Relaxed structures from a DFT study of H2S adsorbed on bare Si0.5Ge0.5(100), with buckled dimers (p(2×2))

They can include metastable forms and reference structures, such as a clean host or a free molecule. Learned potentials proposed many of the starting structures, and made any amorphous part.

A slab (Ge28H18SSi28), relaxed in r2SCAN+rVV10 with the first 32 atoms held:
75
Lattice="11.0667 0 0 0 11.0667 0 0 0 27" pbc="T T F"
H 3.598 0.842 5.015
H 9.121 0.841 5.006
H 4.704 1.916 5.021
H 10.257 1.954 5.036
H 0.807 3.582 5.037
H 6.372 3.599 5.017
H 1.93 4.685 5.029
H 7.483 4.721 5.046
H 9.133 6.326 5.044
H 3.584 6.371 5
H 4.724 7.489 5.036
H 10.237 7.505 5.044
H 0.831 9.102 5.049
H 6.342 9.119 5.042
H 1.928 10.234 5.017
H 7.467 10.225 5.018
Ge 2.767 0 5.959
Ge 8.3 0 5.959
Si 0 2.767 5.959
Ge 5.533 2.767 5.959
Ge 2.767 5.533 5.959
Si 8.3 5.533 5.959
Si 0 8.3 5.959
Si 5.533 8.3 5.959
Si 1.383 1.383 7.343
Ge 6.917 1.383 7.343
Si 4.15 4.15 7.343
Ge 9.683 4.15 7.343
Si 1.383 6.917 7.343
Si 6.917 6.917 7.343
Ge 4.15 9.683 7.343
Ge 9.683 9.683 7.343
Si 2.711 2.828 8.67
Si 0.045 5.523 8.704
Ge 5.545 5.519 8.721
Ge 2.769 8.255 8.741
Si 8.247 8.322 8.688
Si 5.541 11.062 8.718
Ge 11.065 0.034 8.76
Ge 8.347 2.72 8.791
Ge 4.113 1.426 9.978
Ge 9.657 6.922 9.98
Si 1.418 9.696 10.037
Si 1.349 4.137 10.141
Si 6.959 4.155 10.059
Si 9.728 1.377 10.246
Ge 4.174 6.887 10.228
Ge 6.892 9.68 10.173
Si 2.77 0.003 11.325
Ge 5.574 2.775 11.402
Si 8.291 5.553 11.359
Ge 0.014 8.323 11.391
Si 0.045 2.755 11.588
Ge 2.739 5.458 11.635
Si 5.534 8.295 11.627
Ge 8.341 11.045 11.658
Si 1.505 1.321 12.843
Si 4.022 9.73 12.775
Ge 9.588 4.168 12.886
Si 7.011 6.874 12.852
Ge 6.929 1.503 12.994
Ge 1.425 7.035 13.018
Si 9.653 9.504 12.981
Ge 4.074 3.938 13.051
Si 6.186 4.819 13.633
Si 0.657 10.354 13.6
Si 10.361 6.264 13.698
Si 4.917 0.532 13.87
Ge 2.403 8.858 14.425
Ge 7.865 3.276 14.527
Ge 8.645 7.825 14.47
Ge 3.124 2.151 14.559
H 6.317 9.671 15.544
H 4.363 9.765 15.893
S 5.443 10.623 15.965

A slab (Ge28H18SSi28), relaxed in r2SCAN+rVV10 with the first 32 atoms held:
75
Lattice="11.0667 0 0 0 11.0667 0 0 0 27" pbc="T T F"
H 3.598 0.842 5.015
H 9.121 0.841 5.006
H 4.704 1.916 5.021
H 10.257 1.954 5.036
H 0.807 3.582 5.037
H 6.372 3.599 5.017
H 1.93 4.685 5.029
H 7.483 4.721 5.046
H 9.133 6.326 5.044
H 3.584 6.371 5
H 4.724 7.489 5.036
H 10.237 7.505 5.044
H 0.831 9.102 5.049
H 6.342 9.119 5.042
H 1.928 10.234 5.017
H 7.467 10.225 5.018
Ge 2.767 0 5.959
Ge 8.3 0 5.959
Si 0 2.767 5.959
Ge 5.533 2.767 5.959
Ge 2.767 5.533 5.959
Si 8.3 5.533 5.959
Si 0 8.3 5.959
Si 5.533 8.3 5.959
Si 1.383 1.383 7.343
Ge 6.917 1.383 7.343
Si 4.15 4.15 7.343
Ge 9.683 4.15 7.343
Si 1.383 6.917 7.343
Si 6.917 6.917 7.343
Ge 4.15 9.683 7.343
Ge 9.683 9.683 7.343
Si 2.712 2.828 8.673
Si 0.04 5.524 8.7
Ge 5.542 5.519 8.725
Ge 2.77 8.254 8.739
Si 8.244 8.322 8.69
Si 5.548 11.058 8.714
Ge 0.005 0.032 8.763
Ge 8.344 2.721 8.789
Ge 4.098 1.393 9.969
Ge 9.643 6.907 9.978
Si 1.404 9.665 10.044
Si 6.943 4.137 10.064
Si 1.357 4.156 10.136
Si 9.728 1.384 10.237
Ge 4.186 6.906 10.232
Ge 6.892 9.685 10.181
Si 2.767 11.043 11.326
Ge 5.515 2.774 11.406
Si 8.269 5.54 11.361
Ge 11.025 8.323 11.385
Si 0.044 2.775 11.563
Ge 2.716 5.52 11.634
Si 5.536 8.314 11.651
Ge 8.347 11.055 11.657
Si 1.515 1.33 12.766
Ge 9.619 4.206 12.869
Si 7.04 6.908 12.872
Si 4.033 9.737 12.852
Ge 6.969 1.525 13.024
Ge 4.082 4.025 13.046
Ge 1.44 7.122 13.019
Si 9.689 9.529 12.96
Si 4.842 0.699 13.633
Si 6.211 4.87 13.68
Si 10.387 6.321 13.65
Si 0.578 10.517 13.831
Ge 3.104 2.198 14.458
Ge 7.911 3.309 14.525
Ge 8.688 7.856 14.478
Ge 2.385 8.905 14.53
H 10.252 1.35 15.55
S 0.051 0.382 15.947
H 1.134 1.235 15.898

A slab (Ge28H18SSi28), relaxed in r2SCAN+rVV10 with the first 32 atoms held:
75
Lattice="11.0667 0 0 0 11.0667 0 0 0 27" pbc="T T F"
H 3.598 0.842 5.015
H 9.121 0.841 5.006
H 4.704 1.916 5.021
H 10.257 1.954 5.036
H 0.807 3.582 5.037
H 6.372 3.599 5.017
H 1.93 4.685 5.029
H 7.483 4.721 5.046
H 9.133 6.326 5.044
H 3.584 6.371 5
H 4.724 7.489 5.036
H 10.237 7.505 5.044
H 0.831 9.102 5.049
H 6.342 9.119 5.042
H 1.928 10.234 5.017
H 7.467 10.225 5.018
Ge 2.767 0 5.959
Ge 8.3 0 5.959
Si 0 2.767 5.959
Ge 5.533 2.767 5.959
Ge 2.767 5.533 5.959
Si 8.3 5.533 5.959
Si 0 8.3 5.959
Si 5.533 8.3 5.959
Si 1.383 1.383 7.343
Ge 6.917 1.383 7.343
Si 4.15 4.15 7.343
Ge 9.683 4.15 7.343
Si 1.383 6.917 7.343
Si 6.917 6.917 7.343
Ge 4.15 9.683 7.343
Ge 9.683 9.683 7.343
Si 2.712 2.825 8.675
Si 0.05 5.521 8.699
Ge 5.543 5.518 8.722
Ge 2.766 8.258 8.742
Si 8.244 8.325 8.687
Si 5.539 11.06 8.714
Ge 0.004 0.033 8.766
Ge 8.349 2.716 8.786
Ge 4.093 1.393 9.982
Ge 9.643 6.902 9.963
Si 1.356 4.146 10.144
Si 6.939 4.124 10.052
Si 1.404 9.675 10.055
Si 9.735 1.386 10.243
Ge 4.181 6.907 10.226
Ge 6.898 9.699 10.175
Si 8.276 5.531 11.326
Ge 5.505 2.775 11.398
Ge 11.028 8.319 11.39
Si 2.754 11.049 11.362
Si 0.038 2.773 11.587
Ge 2.734 5.497 11.628
Si 5.544 8.319 11.627
Ge 8.334 0.016 11.665
Si 7.052 6.89 12.785
Si 4.062 9.743 12.847
Si 1.507 1.358 12.855
Ge 9.587 4.197 12.875
Ge 6.973 1.569 13.038
Ge 4.127 4.007 13.002
Ge 1.433 7.08 13.006
Si 9.657 9.548 12.993
Si 4.854 0.723 13.63
Si 0.671 10.389 13.639
Si 10.376 6.293 13.652
Si 6.134 5.01 13.872
Ge 8.654 7.828 14.426
Ge 3.149 2.233 14.514
Ge 2.406 8.868 14.476
Ge 7.892 3.347 14.579
H 4.743 6.922 15.591
H 6.697 6.838 15.919
S 5.628 5.97 15.985

A slab (Ge28H18SSi28), relaxed in r2SCAN+rVV10 with the first 32 atoms held:
75
Lattice="11.0667 0 0 0 11.0667 0 0 0 27" pbc="T T F"
H 3.598 0.842 5.015
H 9.121 0.841 5.006
H 4.704 1.916 5.021
H 10.257 1.954 5.036
H 0.807 3.582 5.037
H 6.372 3.599 5.017
H 1.93 4.685 5.029
H 7.483 4.721 5.046
H 9.133 6.326 5.044
H 3.584 6.371 5
H 4.724 7.489 5.036
H 10.237 7.505 5.044
H 0.831 9.102 5.049
H 6.342 9.119 5.042
H 1.928 10.234 5.017
H 7.467 10.225 5.018
Ge 2.767 0 5.959
Ge 8.3 0 5.959
Si 0 2.767 5.959
Ge 5.533 2.767 5.959
Ge 2.767 5.533 5.959
Si 8.3 5.533 5.959
Si 0 8.3 5.959
Si 5.533 8.3 5.959
Si 1.383 1.383 7.343
Ge 6.917 1.383 7.343
Si 4.15 4.15 7.343
Ge 9.683 4.15 7.343
Si 1.383 6.917 7.343
Si 6.917 6.917 7.343
Ge 4.15 9.683 7.343
Ge 9.683 9.683 7.343
Si 2.712 2.827 8.67
Si 0.045 5.524 8.705
Ge 5.548 5.516 8.722
Ge 2.771 8.254 8.74
Si 8.248 8.321 8.689
Si 5.543 11.061 8.717
Ge 11.064 0.034 8.759
Ge 8.347 2.719 8.791
Ge 4.118 1.428 9.977
Ge 9.659 6.924 9.986
Si 1.421 9.697 10.033
Si 1.349 4.138 10.138
Si 6.962 4.152 10.064
Si 9.722 1.372 10.245
Ge 4.179 6.889 10.224
Ge 6.893 9.679 10.175
Si 2.774 0.004 11.32
Ge 5.58 2.767 11.41
Si 8.293 5.551 11.365
Ge 0.023 8.326 11.395
Si 0.039 2.753 11.577
Ge 2.745 5.461 11.625
Si 5.539 8.291 11.63
Ge 8.338 11.041 11.668
Si 1.498 1.323 12.828
Si 4.025 9.731 12.771
Ge 9.59 4.157 12.886
Si 7.018 6.875 12.863
Ge 6.92 1.489 13.016
Ge 4.076 3.947 13.041
Ge 1.428 7.023 13.013
Si 9.648 9.494 12.989
Si 6.19 4.818 13.634
Si 0.646 10.359 13.593
Si 10.363 6.253 13.686
Si 4.894 0.537 13.894
Ge 2.395 8.863 14.403
Ge 3.109 2.166 14.533
Ge 7.865 3.271 14.53
Ge 8.661 7.808 14.486
H 4.139 9.733 15.795
S 5.293 10.523 15.957
H 4.66 0.33 16.768

A slab (Ge28H18SSi28), relaxed in r2SCAN+rVV10 with the first 32 atoms held:
75
Lattice="11.0667 0 0 0 11.0667 0 0 0 27" pbc="T T F"
H 3.598 0.842 5.015
H 9.121 0.841 5.006
H 4.704 1.916 5.021
H 10.257 1.954 5.036
H 0.807 3.582 5.037
H 6.372 3.599 5.017
H 1.93 4.685 5.029
H 7.483 4.721 5.046
H 9.133 6.326 5.044
H 3.584 6.371 5
H 4.724 7.489 5.036
H 10.237 7.505 5.044
H 0.831 9.102 5.049
H 6.342 9.119 5.042
H 1.928 10.234 5.017
H 7.467 10.225 5.018
Ge 2.767 0 5.959
Ge 8.3 0 5.959
Si 0 2.767 5.959
Ge 5.533 2.767 5.959
Ge 2.767 5.533 5.959
Si 8.3 5.533 5.959
Si 0 8.3 5.959
Si 5.533 8.3 5.959
Si 1.383 1.383 7.343
Ge 6.917 1.383 7.343
Si 4.15 4.15 7.343
Ge 9.683 4.15 7.343
Si 1.383 6.917 7.343
Si 6.917 6.917 7.343
Ge 4.15 9.683 7.343
Ge 9.683 9.683 7.343
Si 2.712 2.819 8.671
Si 0.042 5.53 8.706
Ge 5.55 5.514 8.73
Ge 2.775 8.254 8.738
Si 8.249 8.32 8.69
Si 5.538 11.051 8.711
Ge 11.063 0.044 8.759
Ge 8.346 2.724 8.787
Ge 4.116 1.405 9.979
Ge 9.631 6.902 9.998
Si 1.415 9.692 10.024
Si 1.353 4.145 10.128
Si 6.957 4.136 10.072
Si 9.724 1.389 10.241
Ge 4.181 6.901 10.231
Ge 6.89 9.681 10.167
Si 2.76 11.056 11.336
Ge 5.51 2.783 11.398
Si 8.262 5.547 11.395
Ge 0.004 8.343 11.372
Ge 8.307 0.012 11.644
Si 0.023 2.794 11.573
Ge 2.76 5.447 11.614
Si 5.575 8.277 11.641
Si 1.507 1.39 12.814
Si 4.129 9.77 12.8
Ge 9.565 4.159 12.923
Si 7.007 6.84 12.893
Ge 1.357 6.957 12.946
Ge 6.97 1.562 13.035
Ge 4.18 4.019 13.007
Si 9.602 9.52 12.952
Si 4.848 0.756 13.64
Si 0.517 10.51 13.59
Si 10.286 6.274 13.676
Si 6.046 5.06 14.116
Ge 2.287 8.909 14.082
Ge 3.132 2.258 14.489
Ge 8.629 7.859 14.472
Ge 7.846 3.325 14.595
H 2.538 8.713 15.579
S 5.417 5.98 15.977
H 4.895 4.86 16.512
